Relaxed crystal structures

CdZn4Te5 (P3m1), relaxed in r2SCAN+rVV10:
{"group": "P3m1", "cell": {"a": 4.34, "c": 35.983}, "sites": [["Cd", "1a", 0, 0, 0], ["Cd", "1a", 0, 0, 0.2073], ["Zn", "1a", 0, 0, 0.4069], ["Zn", "1a", 0, 0, 0.602], ["Zn", "1a", 0, 0, 0.7971], ["Zn", "1b", "1/3", "2/3", 0.1017], ["Zn", "1b", "1/3", "2/3", 0.3093], ["Zn", "1b", "1/3", "2/3", 0.5044], ["Zn", "1b", "1/3", "2/3", 0.6995], ["Zn", "1b", "1/3", "2/3", 0.8944], ["Te", "1a", 0, 0, 0.0779], ["Te", "1a", 0, 0, 0.2852], ["Te", "1a", 0, 0, 0.4802], ["Te", "1a", 0, 0, 0.6754], ["Te", "1a", 0, 0, 0.8705], ["Te", "1b", "1/3", "2/3", 0.1748], ["Te", "1b", "1/3", "2/3", 0.3827], ["Te", "1b", "1/3", "2/3", 0.5778], ["Te", "1b", "1/3", "2/3", 0.7729], ["Te", "1b", "1/3", "2/3", 0.9675]]}

Cd4ZnTe5 (R3m), relaxed in r2SCAN+rVV10:
{"group": "R3m", "cell": {"a": 4.543, "c": 55.94}, "sites": [["Cd", "3a", 0, 0, 0], ["Cd", "3a", 0, 0, 0.1969], ["Cd", "3a", 0, 0, 0.4015], ["Cd", "3a", 0, 0, 0.5985], ["Zn", "3a", 0, 0, 0.7997], ["Te", "3a", 0, 0, 0.1465], ["Te", "3a", 0, 0, 0.3512], ["Te", "3a", 0, 0, 0.5482], ["Te", "3a", 0, 0, 0.7526], ["Te", "3a", 0, 0, 0.9497]]}
